Relaxed structures: amorphous As39Sb20Ge11Te30

A learned potential made each cell by melting and quenching, and DFT then relaxed it at 0 K.

A cell of the glass, with its volume free (As38Ge11Sb20Te29), relaxed in r2SCAN+rVV10:
98
Lattice="14.4245 0 0 0 14.4245 0 0 0 14.4245" pbc="T T T"
As 9.538 2.362 0.021
Sb 12.971 14.147 0.211
Sb 11.104 8.659 0.724
Te 1.585 4.712 0.843
Te 13.908 8.252 1.16
Sb 6.992 0.808 1.259
As 5.876 5.307 1.385
As 9.741 12.72 1.395
As 3.225 8.368 1.54
Ge 4.911 11.987 1.729
As 13.917 3.335 1.846
Te 2.496 10.869 1.772
Sb 10.965 0.554 2.118
Te 11.822 11.109 2.117
Te 0.495 13.586 2.115
Sb 8.862 4.437 2.23
As 7.013 7.356 2.288
As 4.647 14.365 2.323
As 4.2 4.41 2.997
Ge 5.08 8.544 3.163
As 8.37 12.918 3.385
Sb 0.913 1.647 3.456
Sb 2.184 6.125 3.541
Te 7.441 2.367 3.593
As 8.037 10.474 3.625
Te 11.113 3.925 3.847
As 5.601 10.825 3.799
Sb 12.73 6.387 3.968
As 12.193 13.775 4.19
As 7.768 6.155 4.268
As 10.422 7.859 4.268
Ge 11.668 9.948 4.564
Ge 5.569 5.31 4.849
Te 5.342 14.252 4.9
As 13.102 1.529 5.018
Te 14.11 9.272 5.024
As 9.903 13.526 5.248
Te 1.291 4.214 5.548
Te 4.223 7.556 5.472
As 8.331 10.121 6.034
As 10.473 11.32 6.243
Te 1.753 13.395 6.205
Ge 3.965 1.972 6.543
As 12.418 5.927 6.615
Ge 10.518 7.498 6.738
Te 9.922 2.458 6.831
Sb 7.076 12.551 6.855
Te 5.857 3.878 6.966
Sb 0.015 0.999 7.28
Sb 0.06 7.185 7.678
Sb 12.272 3.577 7.941
Te 8.495 6.385 7.879
Te 4.826 11.032 7.877
Sb 2.705 4.94 8.045
Te 5.569 0.446 8.215
Te 0.193 10.723 8.242
Ge 3.453 13.305 8.172
Sb 12.272 13.621 8.199
As 9.857 0.43 8.497
As 11.034 9.218 8.476
As 3.393 2.627 9.09
As 13.259 8.756 9.432
As 7.873 9.536 9.55
Te 0.465 5.183 9.726
As 9.555 7.775 9.943
Sb 4.187 7.786 10.011
As 1.423 1.455 10.07
Te 11.212 4.865 10.228
As 9.046 11.527 10.386
As 2.534 13.664 10.415
Te 7.832 2.797 10.53
Ge 0.625 12.071 10.469
As 7.08 12.982 10.66
As 9.808 1.117 10.856
As 11.912 2.482 10.996
Sb 4.974 11.315 11.037
Te 12.799 13.387 10.969
As 6.246 9.003 11.315
Te 4.312 5.369 11.55
Sb 5.08 1.08 12.213
Sb 2.485 2.511 12.323
Sb 2.44 8.286 12.29
Te 11.419 9.582 12.532
Te 1.297 10.886 12.711
As 9.579 11.602 12.787
Ge 7.87 3.5 13.069
Te 8.036 6.183 13.066
As 7.458 13.603 13.083
Ge 11.638 2.967 13.398
Sb 14.327 6.343 13.545
Ge 5.475 6.459 13.648
As 5.973 11.799 13.804
Te 2.956 0.215 13.938
Te 11.647 5.512 13.923
As 4.592 8.758 13.915
As 13.845 2.152 14.108
Te 7.913 9.993 14.056
As 5.772 2.738 14.193

A cell of the glass, with its volume free (As40Ge11Sb20Te31), relaxed in r2SCAN+rVV10:
102
Lattice="14.5583 0 0 0 14.5583 0 0 0 14.5583" pbc="T T T"
As 8.958 0.852 0.041
As 1.911 7.274 0.102
Ge 0.882 11.569 0.104
As 8.433 10.457 0.192
Ge 12.707 5.993 0.288
As 14.059 13.615 0.495
Sb 6.294 7.29 0.754
Te 12.127 8.653 0.818
Te 11.297 1.769 0.856
Te 6.49 4.527 0.93
Te 0.669 3.868 1.237
Ge 10.089 11.847 1.311
Te 2.376 0.732 1.642
As 8.979 13.865 1.987
Te 5.75 13.142 2.05
As 3.985 7.276 2.158
Te 0.963 10.004 2.212
Sb 5.439 1.89 2.546
Sb 3.771 9.937 2.477
As 13.188 12.842 2.709
Te 8.076 8.261 2.909
Sb 11.236 0.146 3.196
As 13.778 2.816 3.221
Te 11.01 5.062 3.156
As 3.376 13.264 3.171
Sb 10.921 7.982 3.383
As 3.597 3.716 3.543
Sb 7.975 5.071 3.561
Te 10.521 11.143 3.793
Ge 1.084 1.319 3.86
Te 0.528 6.558 3.985
Te 7.903 2.253 4.06
As 4.691 7.371 4.522
Sb 7.238 11.448 4.549
Ge 4.403 0.518 4.592
Te 0.215 13.573 4.743
As 5.295 4.986 4.76
As 14.447 4.303 5.132
As 2.798 2.27 5.383
As 4.756 11.937 5.579
Ge 2.458 7.199 5.713
As 7.94 13.807 5.716
Sb 11.994 5.15 5.897
Te 11.209 2.446 6.141
Te 8.48 5.709 6.447
Ge 10.434 8.223 6.505
Te 12.251 10.291 6.521
As 5.568 14.038 6.544
Te 1.531 9.482 6.57
Sb 8.086 9.776 6.821
Sb 8.472 2.917 7.139
As 5.686 8.759 7.315
Sb 5.21 5.327 7.422
As 9.437 13.173 7.6
Sb 12.825 0.292 7.69
As 2.526 5.691 7.672
As 4.443 10.832 7.739
Te 2.262 13.788 7.671
Sb 0.631 1.997 8.175
Te 5.353 2.682 8.459
Ge 12.455 9.468 8.943
As 8.197 11.483 8.861
Te 0.026 12.646 8.871
As 9.332 0.635 9.053
Te 13.519 4.29 9.064
Te 10.7 7.549 9.091
As 1.875 9.355 9.186
As 5.881 12.192 9.239
As 2.97 7.185 9.617
Ge 5.374 8.023 9.647
As 14.344 8.105 9.743
Te 9.323 4.143 9.847
As 11.608 0.55 10.059
Sb 3.844 0.375 10.431
Ge 11.671 2.999 10.367
Te 11.706 11.407 10.546
As 1.436 1.575 10.696
As 7.814 0.423 11.006
Te 5.548 10.289 11.042
Sb 9.245 10.107 11.141
Sb 5.614 3.836 11.19
Te 7.014 6.752 11.161
As 2.704 12.617 11.346
Sb 0.302 13.841 11.464
As 8.069 2.804 11.76
Sb 1.107 4.743 11.751
As 13.723 8.751 12.066
As 1.03 10.326 12.479
As 11.528 5.918 12.59
As 9.608 14.005 12.604
As 11.628 3.468 12.796
As 8.093 12.005 12.779
Te 4.692 1.573 12.881
As 2.893 8.744 12.932
As 14.532 6.724 13.208
Sb 14.202 2.744 13.299
Ge 10.081 8.921 13.61
Te 3.185 5.072 13.775
Te 9.235 6.395 13.81
Te 11.97 12.31 14.037
Te 3.267 12.749 13.97
Sb 4.677 10.255 14.315

A cell of the glass, with its volume free (As38Ge11Sb20Te29), relaxed in r2SCAN+rVV10:
98
Lattice="14.4333 0 0 0 14.4333 0 0 0 14.4333" pbc="T T T"
As 2.943 1.374 0.06
Te 7.383 5.487 0.216
Ge 12.754 6.511 0.249
As 14.086 8.601 0.298
As 11.619 0.526 0.496
As 0.25 3.413 0.543
As 1.749 7.279 0.82
Ge 1.229 14.064 0.843
Te 10.367 6.876 1.28
Sb 4.888 0.273 1.507
As 13.813 1.299 1.543
Te 9.836 2.212 1.484
Sb 10.78 10.053 1.475
As 4.072 4.561 1.724
Sb 2.697 11.271 1.841
As 2.282 2.861 1.902
As 13.785 5.133 2.042
As 3.428 8.664 1.986
Te 7.097 11.059 2.119
Te 5.952 2.728 2.317
As 13.11 9.097 2.498
Te 14.365 11.448 2.466
Sb 11.297 4.661 3.127
Te 6.327 6.885 3.152
Te 11.064 12.435 3.219
Te 3.168 14.283 3.761
Sb 8.288 12.981 3.898
Ge 14.383 1.888 4.02
Ge 6.925 9.318 4.017
Te 1.429 5.187 4.213
Sb 3.52 7.736 4.52
Te 11.912 2.214 4.967
Te 8.723 3.994 5.181
Te 0.87 8.932 5.222
As 9.072 9.019 5.152
Te 0.112 13.854 5.198
Te 3.669 3.804 5.328
Te 12.109 6.427 5.304
As 4.954 9.963 5.334
Sb 5.201 13.563 5.577
Sb 6.467 5.615 5.664
Sb 11.887 13.803 6.059
Sb 8.981 11.498 6.288
As 6.192 1.542 6.39
Te 8.509 0.332 6.832
Ge 10.449 5.172 6.841
As 7.805 7.739 6.782
Te 12.653 10.941 6.903
As 14.323 3.796 7.014
Ge 1.044 11.11 6.973
Sb 1.6 1.647 7.286
As 5.775 9.133 7.521
As 6.6 11.442 7.484
Ge 0.681 7.802 7.59
As 3.873 4.94 7.709
Te 3.357 13.095 7.697
As 1.503 5.462 7.943
As 11.08 3.021 8.012
As 9.202 6.583 8.491
Te 12.755 7.543 8.678
As 5.791 1.76 8.795
As 7.714 4.568 8.769
As 11.986 14.308 8.819
Te 1.95 9.469 9.077
As 13.194 3.549 9.206
Sb 3.402 2.849 9.363
Ge 5.151 13.894 9.428
Sb 14.238 1.036 9.566
Sb 12.611 11.823 9.597
Te 10.016 10.649 9.783
As 7.009 12.264 9.798
As 9.598 3.481 9.966
Sb 8.53 0.985 10.255
As 7.113 8.807 10.433
Te 1.672 5.562 10.536
As 5.442 7.034 10.549
As 5.393 10.568 10.688
As 6.72 4.964 10.972
Sb 14.164 7.619 11.147
Sb 1.799 12.505 11.319
As 10.516 14.088 11.609
Te 3.903 14.361 11.678
Te 12.648 5.488 12.308
Sb 9.068 5.404 12.367
Ge 9.524 10.712 12.389
As 8.178 8.617 12.625
As 11.534 1.601 12.686
Te 7.215 1.695 12.72
Ge 4.782 7.182 12.939
As 2.454 7.999 13.001
Te 14.36 13.677 12.971
As 5.458 11.039 13.12
Te 8.561 13.001 13.19
Te 11.925 10.403 13.333
Ge 9.47 2.883 13.37
Sb 2.818 10.646 13.393
Sb 4.907 4.535 13.601
As 6.226 8.88 14.096

A cell of the glass, with its volume free (As40Ge11Sb20Te31), relaxed in r2SCAN+rVV10:
102
Lattice="14.5742 0 0 0 14.5742 0 0 0 14.5742" pbc="T T T"
Te 9.505 14.428 0.05
Te 6.579 5.35 0.505
Te 0.586 5.987 0.462
Sb 0.255 0.154 0.652
As 1.771 8.33 0.677
Te 8.359 8.631 0.654
Sb 9.377 6.034 1.037
As 5.913 1.298 1.077
As 11.72 2.419 1.131
Sb 10.667 10.1 1.399
As 2.856 2.98 1.601
Te 12.238 7.752 1.671
As 3.715 0.741 1.971
As 9.37 2.74 1.958
As 0.527 2.457 2.126
Te 2.706 11.423 2.074
Ge 5.889 7.433 2.168
As 12.019 0.413 2.649
Ge 0.895 9.615 2.648
Te 6.418 11.08 2.591
As 9.518 0.348 2.695
Sb 6.411 3.473 2.713
Te 13.498 11.397 2.751
As 0.846 13.245 2.855
Te 3.499 6.413 2.965
As 12.397 3.91 3.083
As 3.843 3.899 3.674
As 9.405 6.285 3.698
As 10.032 3.866 4.074
As 10.345 9.792 4.066
Sb 6.916 13.794 4.064
As 6.989 6.326 4.17
As 0.458 1.303 4.267
Sb 4.602 9.539 4.526
Ge 7.982 10.193 4.48
As 12.67 1.904 4.558
Sb 10.716 12.347 4.8
Te 0.447 5.275 4.898
Ge 0.785 9.335 5.153
Te 4.183 13.498 5.235
Te 6.864 1.842 5.556
As 6.779 8.361 5.641
Ge 1.68 2.998 5.798
Te 13.003 8.458 5.885
As 8.2 12.211 5.924
Te 1.049 11.81 6.005
Sb 9.564 1.496 6.199
Te 2.731 8.205 6.505
Sb 5.046 11.306 6.836
Sb 12.458 11.562 7.043
Sb 13.602 5.955 7.231
Sb 4.382 0.911 7.34
Te 5.443 5.163 7.298
Te 14.36 2.802 7.791
Sb 2.651 4.815 7.883
Te 9.794 3.659 7.996
Ge 2.551 10.623 7.953
As 8.966 14.21 8.2
Te 12.178 14.237 8.185
Te 10.379 10.467 8.677
As 1.024 6.839 8.839
Te 6.303 13.952 8.828
Te 2.285 14.144 8.847
Te 7.959 8.017 9.027
As 11.286 6.792 9.523
Ge 9.084 1.672 9.605
Ge 1.391 1.904 9.63
Ge 6.227 6.106 9.566
As 14.326 10.221 9.834
As 3.306 3.421 10.027
Sb 5.617 9.711 9.959
As 6.727 2.175 10.163
As 4.216 7.379 10.224
Ge 12.082 9.076 10.206
Sb 12.574 4.591 10.542
Sb 11.165 13.049 10.545
Sb 14.077 12.645 11.025
As 0.162 6.135 11.064
Te 7.466 4.554 11.277
As 1.416 9.176 11.437
Sb 9.464 7.078 11.507
Te 3.18 11.265 11.516
Te 10.753 1.256 11.551
Te 14.402 1.808 11.737
Ge 2.086 4.741 11.734
As 7.876 12.268 11.872
As 5.743 13.58 12.054
As 6.996 9.972 12.207
As 6.951 1.154 12.417
Te 10.779 9.522 12.47
Te 3.804 6.553 12.671
As 3.221 1.349 12.752
Te 11.244 4.774 13.074
As 1.474 3.01 13.413
Sb 12.935 7.234 13.543
As 0.192 9.404 13.55
As 5.226 2.501 13.572
Sb 4.811 10.447 13.759
Te 13.928 11.88 13.767
As 8.072 12.225 14.401
As 5.647 12.935 14.481
As 2.816 14.237 14.506

A cell of the glass, with its volume free (As38Ge11Sb20Te29), relaxed in r2SCAN+rVV10:
98
Lattice="14.3629 0 0 0 14.3629 0 0 0 14.3629" pbc="T T T"
Te 0.301 4.2 0.015
As 9.065 1.457 0.093
As 11.153 10.516 0.057
Sb 2.496 8.994 0.2
As 8.037 8.468 0.335
Te 3.866 12.726 0.447
Sb 6.503 13.932 0.352
Ge 11.048 0.076 0.618
Te 14.289 7.858 0.604
As 5.801 9.464 0.657
As 2.828 4.52 1.051
As 7.982 11.901 1.374
As 10.554 4.704 1.579
As 4.316 7.637 1.663
As 0.583 0.475 1.837
As 12.665 1.455 1.875
Sb 6.577 3.227 2.019
As 10.184 12.682 2.077
As 9.205 2.691 2.243
Sb 9.183 9.19 2.642
As 3.261 2.758 2.776
Ge 14.238 7.997 3.171
Te 13.314 11.694 3.26
Sb 9.613 6.436 3.41
As 2.553 10.479 3.35
As 1.214 1.877 3.838
Te 13.919 3.961 3.993
As 3.751 8.431 4.015
Ge 12.034 0.5 4.115
Te 6.226 5.166 4.116
Te 1.791 6.624 4.236
Te 6.237 11.802 4.212
Te 6.413 0.858 4.303
Sb 6.765 8.984 4.27
As 9.843 13.715 4.274
Te 12.157 7.027 4.502
As 0.455 9.969 4.526
As 3.849 4.158 4.764
As 13.838 13.469 5.143
Ge 12.054 2.639 5.346
Sb 10.608 11.328 5.335
Sb 3.657 12.018 5.306
Sb 9.586 3.783 5.415
Ge 4.93 2.249 5.829
Sb 8.596 1.474 6.904
As 9.807 7.62 6.89
Te 2.921 0.954 6.957
Te 12.479 12.415 7.148
Sb 7.432 8.921 7.155
Te 3.739 9.968 7.229
Sb 1.233 3.549 7.441
Te 3.41 5.704 7.438
Te 8.659 11.451 7.44
Te 13.459 5.808 7.504
Te 13.078 1.831 7.583
As 6.455 2.938 7.659
As 9.467 5.277 7.663
Sb 6.759 5.62 7.699
Sb 13.394 8.641 7.888
As 5.927 13.641 8.488
Ge 11.02 8.13 8.997
Te 1.41 12.631 9.007
Sb 10.11 2.358 9.269
Sb 5.401 11.104 9.27
As 3.937 0.477 9.351
As 5.019 2.702 9.674
Te 3.655 7.029 9.895
Sb 12.806 4.639 10.069
As 0.557 8.558 10.09
Sb 14.261 0.356 10.244
Te 1.412 2.894 10.244
Te 10.293 10.306 10.264
Te 9.815 14.148 10.35
As 10.676 6.268 10.592
Ge 7.224 14.117 10.598
Sb 6.164 5.587 10.678
As 8.338 3.478 10.931
Sb 3.113 11.399 10.993
Te 7.369 8.076 11.341
As 14.197 6.592 11.381
As 6.513 1.941 11.473
Ge 2.243 5.581 11.801
Te 14.156 10.333 11.828
Ge 11.758 9.422 12.271
As 4.066 13.541 12.301
As 6.413 12.594 12.371
Te 12.284 2.629 12.505
As 5.168 9.067 12.516
As 12.007 6.972 12.561
Te 0.813 14.035 12.826
Ge 9.805 3.235 12.911
Te 11.68 12.753 13.111
As 3.838 7.057 13.216
Te 3.796 2.665 13.744
As 8.78 10.683 13.702
As 9.451 5.452 13.911
Ge 1.341 1.799 14.22
Te 6.87 5.19 14.277

A cell of the glass, with its volume free (As40Ge11Sb20Te31), relaxed in r2SCAN+rVV10:
102
Lattice="14.4966 0 0 0 14.4966 0 0 0 14.4966" pbc="T T T"
Te 12.087 9.145 0.123
As 5.468 4.971 0.251
As 8.545 11.371 0.69
Sb 10.993 6.587 0.821
As 4.406 11.747 0.784
As 7.621 13.665 0.793
As 4.809 2.664 0.91
Ge 13.809 0.495 0.957
Ge 1.715 0.996 0.961
Te 0.143 6.314 1.165
Sb 6.339 9.925 1.233
Te 12.63 2.762 1.445
Te 8.319 2.627 1.497
Te 8.423 7.483 1.525
Te 0.59 10.441 1.607
As 2.567 3.177 1.804
As 4.023 8.031 2.188
Ge 3.082 10.323 2.345
Te 5.399 13.624 2.32
Ge 10.494 2.3 2.9
Ge 9.081 11.07 3.088
Te 2.204 14.045 3.136
Sb 13.979 13.426 3.179
Sb 7.6 4.545 3.538
Te 11.593 10.878 3.824
Sb 2.182 6.872 3.858
As 8.525 8.72 3.855
Sb 10.465 4.71 4.099
As 4.246 5.14 4.086
Te 10.577 14.332 4.063
As 10.929 8.356 4.384
As 8.213 13.02 4.381
As 2.876 11.118 4.656
Sb 3.616 2.645 4.791
Te 14.061 4.854 4.832
As 5.342 11.424 4.818
Te 13.47 1.067 5.055
Te 7.439 2.454 5.541
Te 14.298 8.965 5.527
Ge 2.542 8.931 5.819
Te 6.135 9.256 6.188
As 5.067 5.589 6.445
As 9.182 12.068 6.447
Sb 1.282 3.079 6.495
Te 7.919 6.29 6.535
Te 5.097 13.437 6.525
As 13.132 13.519 6.698
Sb 9.705 4.147 6.836
As 10.4 8.606 6.795
As 5.256 3.17 6.926
Sb 14.13 6.557 7.152
As 10.695 13.972 7.167
As 11.435 6.44 7.428
Sb 12.381 10.368 7.528
Te 2.713 5.144 7.879
Ge 7.275 12.896 7.865
As 2.057 11.937 8.166
As 2.528 9.498 8.311
Te 2.143 0.827 8.427
Ge 4.972 9.657 8.484
Te 8.083 0.727 8.924
Te 13.576 3.602 9.07
Sb 13.938 14.434 9.173
Te 11.092 12.531 9.443
Te 13.359 8.735 9.635
As 0.094 11.846 9.623
Te 8.562 9.671 9.737
As 6.44 11.344 9.701
As 11.237 7.133 9.774
Ge 7.783 6.95 9.874
Te 5.119 7.464 9.861
Sb 5.598 1.308 10.123
Sb 3.602 13.057 10.079
Te 9.844 3.705 10.277
Te 5.68 4.141 10.431
Sb 1.568 3.894 10.491
Sb 12.31 5.114 11.167
Te 0.854 6.515 11.273
Sb 8.469 12.936 11.502
Te 3.197 10.66 11.823
As 1.708 14.156 11.763
Te 11.728 1.213 12.014
As 0.82 11.868 12.073
Sb 11.528 10.72 12.226
As 8.876 10.377 12.354
As 7.613 6.926 12.496
As 6.429 1.236 12.656
As 6.925 4.569 12.752
As 10.009 6.076 12.932
Te 0.34 2.923 12.998
Ge 9.387 3.571 12.994
As 4.104 1.972 13.145
Sb 5.63 8.971 13.084
As 6.347 13.32 13.176
As 3.576 5.702 13.287
As 13.292 13.943 13.265
As 9.836 14.386 13.308
As 3.133 14.312 13.817
Sb 0.531 8.56 13.929
As 11.363 12.632 14.151
As 3.356 7.915 14.304
Ge 1.703 4.575 14.465
